Relaxed structures from a DFT study of an O vacancy near the interface of amorphous Al2O3 on β-Ga2O3(-201)

They can include metastable forms and reference structures, such as a clean host or a free molecule. Learned potentials proposed many of the starting structures, and made any amorphous part.

A periodic cell (Al96Ga120O323), relaxed in HSE06:
539
Lattice="10.9108 10.5813 0 -10.2616 10.5813 0 0 0 25.3893" pbc="T T T"
Al 0.475 9.948 0.029
Al 0.788 20.527 0.028
Ga -4.658 8.707 0.137
Ga 5.972 8.689 0.114
Ga 3.676 6.662 0.218
Ga 3.994 17.231 0.223
Ga -0.718 2.259 0.35
Ga 1.689 4.241 0.446
Ga -2.395 10.732 0.434
Ga 8.158 10.731 0.422
Ga -0.386 12.85 0.351
Ga 2.011 14.814 0.449
O -5.138 6.914 0.737
O 3.383 4.853 0.802
O 5.449 6.946 0.767
O 3.696 15.427 0.823
O -2.974 9.085 0.999
O 7.607 9.081 1.022
O 0.99 2.664 1.059
O 0.401 5.52 1.065
O 4.765 9.954 1.104
O -6.33 12.495 1.144
O 1.315 13.247 1.078
O -4.056 14.582 1.125
O 0.723 16.095 1.069
O -2.193 6.135 1.165
O -5.793 9.804 1.235
O -0.651 11.057 1.176
O 9.918 11.051 1.171
O 4.208 12.488 1.244
O 6.532 14.593 1.162
O -1.869 16.72 1.165
O 2.613 7.691 1.293
O -0.096 8.498 1.315
O -8.741 10.418 1.316
O 1.853 10.426 1.321
O -3.589 12.004 1.255
O 6.974 12.014 1.264
O 2.925 18.251 1.297
O 0.224 19.074 1.318
O -1.77 3.387 1.418
O -1.425 13.966 1.439
Ga -4.145 5.888 2.003
Ga -3.804 16.473 2.008
Ga -5.908 14.334 2.072
Ga 4.66 14.337 2.088
Ga -1.906 8.032 2.174
Ga -7.368 9.245 2.179
Ga 3.219 9.276 2.165
Ga -8.196 12.162 2.211
Ga 2.398 12.179 2.236
Ga -1.572 18.611 2.182
Ga 1.037 7.191 2.25
Ga -5.193 11.319 2.315
Ga 1.359 17.762 2.257
Ga 5.393 11.374 2.418
Ga -1.213 4.951 2.482
Ga -2.993 13.476 2.462
Ga 7.592 13.483 2.48
Ga -0.883 15.526 2.483
Ga 0.256 10.105 2.631
Ga 0.581 20.684 2.625
O 2.757 3.208 3.109
O 4.937 5.313 3.1
O -3.487 7.373 3.121
O 7.115 7.369 3.14
O 5.257 15.887 3.116
O 3.082 13.788 3.162
O -0.695 6.717 3.26
O -6.953 10.993 3.27
O 3.64 10.965 3.302
O -4.765 13.099 3.298
O 5.828 13.104 3.338
O -0.368 17.294 3.265
O -2.921 4.638 3.363
O 2.078 6.023 3.422
O 4.29 8.183 3.417
O 1.483 8.83 3.414
O -1.342 9.457 3.437
O 9.251 9.455 3.445
O -2.606 15.222 3.35
O 2.395 16.599 3.441
O 1.807 19.41 3.415
O 0.614 1.079 3.471
O -6.322 8.164 3.469
O -4.14 10.264 3.512
O 6.455 10.255 3.51
O 0.943 11.658 3.482
O -0.061 3.926 3.561
O -1.943 12.347 3.599
O 8.646 12.348 3.601
O 0.258 14.508 3.58
Ga 3.787 6.491 3.949
Ga -4.614 8.544 4
Ga 5.987 8.536 4.014
Ga 4.105 17.053 3.977
Ga -0.581 2.266 4.146
Ga 1.666 4.346 4.053
Ga -0.261 12.843 4.148
Ga 1.979 14.929 4.078
Ga -2.482 10.686 4.153
Ga 8.116 10.686 4.157
Ga -0.824 6.875 5.135
Ga -7.058 11.103 5.131
Ga -0.499 17.456 5.14
Ga -3.022 4.762 5.213
Ga 3.524 11.096 5.161
Ga -4.878 13.217 5.158
Ga 5.707 13.224 5.199
Ga -2.699 15.341 5.203
Ga 1.388 8.948 5.256
Ga 1.715 19.53 5.256
O -1.314 5.199 5.721
O 0.859 7.269 5.735
O -7.512 9.438 5.746
O 3.075 9.425 5.747
O -5.364 11.539 5.709
O 5.225 11.535 5.716
O -3.188 13.656 5.737
O -0.995 15.781 5.723
O 1.182 17.854 5.742
O 7.403 13.658 5.751
O 1.508 4.475 5.921
O 3.678 6.595 5.858
O -4.715 8.702 5.895
O 5.871 8.701 5.897
O -6.023 14.409 5.935
O 1.825 15.058 5.942
O 3.994 17.169 5.881
O -0.708 2.384 5.995
O -4.169 5.951 5.96
O -1.966 8.045 5.957
O 0.216 10.156 5.994
O -2.569 10.833 5.996
O 8.017 10.833 5.998
O -8.19 12.286 5.962
O 2.396 12.286 5.979
O -0.386 12.963 5.998
O 4.558 14.413 5.958
O -3.841 16.534 5.954
O -1.642 18.628 5.96
O 0.541 20.738 5.993
Ga 4.859 5.372 6.936
Ga 1.908 6.224 6.95
Ga 4.106 8.345 6.941
Ga -6.48 8.352 6.937
Ga 0.512 1.131 6.983
Ga 2.691 3.243 6.963
Ga -0.29 4.136 6.983
Ga -3.529 7.488 6.958
Ga 7.059 7.484 6.961
Ga -1.35 9.584 6.989
Ga 9.238 9.585 6.991
Ga -4.329 10.481 6.967
Ga 6.26 10.479 6.976
Ga 0.83 11.711 6.991
Ga -2.156 12.605 7.009
Ga 8.435 12.605 7.016
Ga 3.008 13.828 6.983
Ga 0.03 14.719 6.988
Ga 5.182 15.959 6.956
Ga 2.23 16.809 6.964
O 2.528 7.778 7.944
O 2.852 18.367 7.947
O 0.923 2.9 7.99
O -1.854 3.574 8.005
O 3.112 5.02 7.981
O 0.352 5.658 7.99
O -5.306 7.125 7.979
O 5.281 7.123 7.975
O -3.124 9.228 7.99
O 7.461 9.229 7.994
O -5.868 9.893 7.971
O 4.716 9.891 7.972
O -0.944 11.358 8.006
O 9.643 11.359 8.006
O -3.716 12.026 7.996
O 6.871 12.027 8
O 1.243 13.48 8
O -1.535 14.155 8.003
O 3.431 15.601 7.998
O 0.671 16.242 7.998
O -2.495 6.42 8.218
O -0.309 8.518 8.222
O -8.715 10.645 8.221
O 1.872 10.639 8.222
O -6.535 12.77 8.209
O 4.052 12.767 8.217
O -4.365 14.898 8.212
O 6.223 14.897 8.221
O -2.173 17.003 8.221
O 0.014 19.102 8.226
Ga -3.004 4.76 8.805
Ga -0.802 6.844 8.79
Ga 1.388 8.955 8.772
Ga -7.017 11.086 8.759
Ga 3.568 11.083 8.765
Ga -4.854 13.224 8.786
Ga 5.732 13.224 8.795
Ga -2.684 15.341 8.803
Ga -0.48 17.428 8.796
Ga 1.711 19.542 8.774
Ga -5.407 7.248 9.846
Ga 5.18 7.248 9.843
Ga 0.798 3.038 9.851
Ga 2.99 5.146 9.853
Ga -3.23 9.357 9.854
Ga 7.355 9.358 9.857
Ga -1.059 11.486 9.863
Ga 9.528 11.487 9.863
Ga 1.121 13.619 9.86
Ga 3.313 15.727 9.867
O 0.314 1.354 10.403
O 2.498 3.465 10.398
O 4.68 5.581 10.427
O -3.717 7.68 10.421
O 6.868 7.681 10.421
O -1.541 9.803 10.412
O 9.045 9.804 10.414
O 0.637 11.933 10.406
O 2.821 14.045 10.407
O 5.005 16.164 10.434
O -0.36 4.23 10.635
O -6.57 8.43 10.627
O 4.017 8.43 10.624
O 1.266 9.082 10.632
O -4.389 10.563 10.618
O 6.196 10.564 10.62
O -7.13 11.212 10.622
O 3.455 11.211 10.626
O -2.214 12.684 10.641
O 8.371 12.685 10.64
O -0.037 14.812 10.64
O 1.59 19.665 10.634
O -3.105 4.887 10.673
O 1.84 6.33 10.668
O -0.908 6.983 10.658
O -4.958 13.346 10.652
O 5.627 13.346 10.658
O -2.781 15.468 10.672
O 2.162 16.912 10.676
O -0.585 17.565 10.662
Ga -5.938 9.979 11.624
Ga 4.647 9.979 11.626
Ga -8.903 10.858 11.626
Ga 1.683 10.857 11.628
Ga -3.775 12.104 11.645
Ga 6.811 12.105 11.648
Ga -1.913 3.652 11.656
Ga 0.265 5.76 11.682
Ga -2.69 6.629 11.711
Ga 2.462 7.867 11.662
Ga -0.496 8.732 11.664
Ga -6.723 12.989 11.659
Ga 3.862 12.988 11.666
Ga -1.59 14.233 11.658
Ga -4.558 15.108 11.708
Ga 6.029 15.108 11.712
Ga 0.588 16.342 11.688
Ga -2.367 17.21 11.712
Ga 2.786 18.451 11.666
Ga -0.172 19.315 11.667
O 0.119 10.289 12.62
O -8.275 12.393 12.628
O 2.309 12.391 12.633
O 0.444 20.872 12.62
O -4.261 6.07 12.699
O -2.059 8.178 12.657
O -7.708 9.61 12.668
O 2.878 9.609 12.668
O -5.526 11.755 12.715
O 5.059 11.754 12.718
O -3.329 13.88 12.738
O 7.257 13.88 12.738
O -6.134 14.541 12.655
O 4.452 14.542 12.659
O -3.938 16.651 12.697
O -1.737 18.76 12.658
O -0.871 2.58 12.836
O -1.463 5.417 12.772
O 0.687 7.538 12.785
O -4.901 8.913 12.839
O 5.684 8.913 12.839
O -2.739 11.029 12.843
O 7.847 11.029 12.843
O -0.547 13.161 12.839
O -1.14 15.999 12.776
O 1.01 18.121 12.788
O 1.3 4.678 12.856
O 1.624 15.259 12.861
O 3.466 6.844 12.954
O 3.791 17.426 12.958
Ga 9.545 11.483 13.349
Ga 0.824 2.999 13.388
Ga -3.217 9.353 13.415
Ga 7.368 9.353 13.416
Ga -1.041 11.482 13.351
Ga 1.148 13.58 13.393
Ga 2.968 5.149 13.454
Ga -5.421 7.273 13.465
Ga 5.164 7.271 13.465
Ga 3.292 15.731 13.459
Al -7.79 9.733 14.436
Al 2.795 9.734 14.436
Al -5.59 11.793 14.519
Al 4.995 11.792 14.522
Al -3.371 13.962 14.535
Al 7.215 13.962 14.536
Al -1.441 5.496 14.596
Al 0.562 7.648 14.599
Al -1.116 16.076 14.599
Al 0.886 18.228 14.602
O -6.135 10.155 14.941
O 4.45 10.155 14.941
O -3.963 12.343 15.001
O 6.623 12.342 15
O -2.038 3.877 15.074
O 0.193 5.981 15.115
O -8.963 10.824 15.145
O 1.622 10.824 15.146
O -1.714 14.457 15.08
O 0.517 16.561 15.12
O 0.739 2.905 15.215
O 2.163 8.241 15.159
O -1.175 11.564 15.188
O 9.412 11.563 15.186
O 1.063 13.486 15.22
O -4.59 15.11 15.214
O 5.996 15.11 15.213
O 2.487 18.822 15.161
O 2.881 5.04 15.262
O -2.565 6.677 15.319
O -5.238 7.376 15.311
O 5.348 7.374 15.31
O -3.318 9.493 15.257
O 7.268 9.492 15.257
O 3.205 15.622 15.267
O -2.24 17.257 15.32
O -0.599 8.759 15.403
O -6.731 12.889 15.364
O 3.854 12.889 15.365
O -0.274 19.341 15.403
Al -4.145 6.069 15.915
Al -3.82 16.651 15.918
Al -8.405 12.291 16.007
Al 2.182 12.29 16.008
Al -2.951 11.257 16.114
Al 7.636 11.258 16.113
Al -6.199 14.48 16.105
Al 4.388 14.48 16.11
Al -0.938 2.734 16.209
Al -5.018 9.057 16.166
Al 5.568 9.056 16.165
Al -0.087 10.358 16.175
Al 10.5 10.36 16.174
Al -0.613 13.314 16.214
Al 1.368 5.167 16.447
Al -2.127 8.3 16.43
Al 8.46 8.301 16.43
Al 1.694 15.748 16.453
Al 2.337 8.32 16.962
Al 2.662 18.903 16.964
O 0.11 1.376 17.12
O -4.619 10.711 17.061
O 5.967 10.71 17.058
O 0.434 11.955 17.124
O -2.287 12.838 17.071
O 8.299 12.844 17.062
O -0.093 4.177 17.179
O -1.865 10.21 17.237
O 8.72 10.211 17.237
O 0.233 14.757 17.187
O 1.503 6.795 17.347
O -3.833 8.089 17.343
O 6.752 8.085 17.341
O 3.949 9.049 17.256
O -6.638 9.052 17.253
O 2.665 4.197 17.434
O -3.664 5.26 17.396
O 2.99 14.779 17.439
O -3.334 15.836 17.395
O 1.83 17.377 17.351
O 1.037 9.461 17.456
O -7.659 11.616 17.546
O 2.928 11.613 17.546
O 1.361 20.045 17.455
O -1.281 7.2 17.711
O -5.165 14.106 17.674
O 5.421 14.107 17.673
O -0.953 17.782 17.71
Al -6.17 10.722 17.911
Al 4.417 10.721 17.912
Al -3.285 13.991 18.085
Al 7.3 13.992 18.082
Al -9.187 11.013 18.285
Al 1.402 11.01 18.285
Al -2.391 5.96 18.365
Al -2.058 16.535 18.361
Al 3.817 4.13 18.73
Al 0.325 7.428 18.69
Al 4.145 14.71 18.735
Al 0.652 18.01 18.694
Al -2.47 11.129 18.817
Al 8.112 11.125 18.817
Al -0.374 4.121 18.907
Al -0.044 14.697 18.917
O -2.125 4.269 18.969
O -1.796 14.846 18.974
Al -3.96 8.283 19.114
Al 6.626 8.277 19.112
O -3.641 12.505 19.175
O 6.948 12.506 19.166
O 0.111 5.755 19.557
O 2.102 7.911 19.63
O 0.436 16.337 19.563
O 2.432 18.5 19.633
O 4.172 5.571 19.675
O -3.115 6.815 19.73
O 4.921 8.345 19.716
O -5.668 8.353 19.706
O -3.041 9.643 19.707
O 7.544 9.637 19.705
O -5.9 11.035 19.665
O 4.69 11.029 19.661
O 4.501 16.153 19.678
O -2.786 17.392 19.723
O 0.448 2.889 19.852
O -0.286 8.592 19.925
O -1.127 11.277 19.897
O 9.457 11.274 19.893
O 0.782 13.466 19.864
O 0.043 19.174 19.925
O -9.105 10.767 19.955
O 1.483 10.763 19.955
O -6.784 13.533 20.004
O 3.807 13.53 20.006
Al 3.605 7.186 20.125
Al 3.935 17.766 20.121
Al -5.061 12.651 20.275
Al 5.538 12.656 20.279
Al 1.921 3.084 20.809
Al 1.227 9.112 20.845
Al -6.187 9.719 20.789
Al 4.412 9.721 20.793
Al 2.257 13.66 20.823
Al -0.073 1.286 20.901
Al -1.53 9.614 20.867
Al 9.057 9.613 20.864
Al 0.26 11.864 20.903
Al 1.555 19.699 20.851
O -4.465 14.307 20.972
O 6.13 14.309 20.981
Al 5.022 5.309 21.346
Al 0.315 5.829 21.305
Al 0.645 16.413 21.312
Al -2.607 6.509 21.404
Al 5.355 15.893 21.357
Al -2.278 17.083 21.395
O 1.666 4.673 21.664
O 1.983 15.249 21.674
O -1.356 5.245 21.838
O -6.492 6.878 21.804
O 4.086 6.86 21.81
O 2.914 9.429 21.764
O -7.674 9.451 21.776
O -1.03 15.822 21.842
O 1.538 1.848 21.944
O -1.944 8.042 21.93
O 0.009 10.249 21.919
O -1.614 18.614 21.921
O 0.331 20.831 21.918
O 0.896 7.325 22.006
O -4.877 12.073 21.999
O 5.725 12.059 21.973
O 1.89 12.415 21.956
O 1.229 17.91 22.008
O 6.404 6.242 22.077
O -4.18 6.258 22.099
O -5.049 9.336 22.067
O 5.537 9.324 22.083
O -1.109 2.215 22.241
O -0.772 12.796 22.242
O 8.139 10.541 22.327
O -2.446 10.551 22.335
Al 6.479 10.653 22.75
Al -4.647 13.731 22.74
O 4.295 4.407 22.796
Al -5.113 7.673 22.83
Al 5.485 7.653 22.826
Al -4.106 10.647 22.752
Al 5.923 13.719 22.766
O 4.607 14.997 22.773
Al -1.71 3.741 22.903
Al -1.373 14.318 22.903
Al 2.643 4.78 23.166
Al -0.996 11.233 23.219
Al 9.579 11.231 23.214
Al 2.967 15.35 23.173
O -3.405 3.699 23.497
O -3.092 14.259 23.485
Al 3.106 9.414 23.554
Al -7.463 9.467 23.57
Al 1.698 1.751 23.663
Al 0.969 7.38 23.736
Al -1.968 8.317 23.677
Al 2.058 12.309 23.678
Al 1.321 17.975 23.738
Al -1.63 18.883 23.667
O -3.688 8.049 23.985
O 6.921 7.973 23.983
O 2.051 3.429 24.142
O 3.374 11.118 24.101
O -7.2 11.202 24.063
O 2.368 14.001 24.149
O 2.194 6.149 24.211
O -0.732 7.054 24.244
O -6.32 8.198 24.187
O 4.269 8.165 24.184
O 2.533 16.73 24.215
O -0.383 17.635 24.243
O 1.53 8.957 24.262
O 1.867 19.561 24.263
O 0.223 1.038 24.355
O -0.849 4.157 24.409
O -1.16 9.739 24.405
O 9.418 9.732 24.402
O 0.564 11.616 24.36
O 5.588 12.996 24.409
O -0.536 14.74 24.416
O 6.187 10.498 24.501
O -4.479 10.596 24.489
O -1.996 12.255 24.682
O 8.577 12.254 24.684
Al -5.71 11.888 24.909
Al 4.81 11.55 25.149
Al -3.498 13.412 25.109
Al 7.135 13.455 25.149
Al -1.003 5.665 25.299
Al -0.674 16.253 25.301
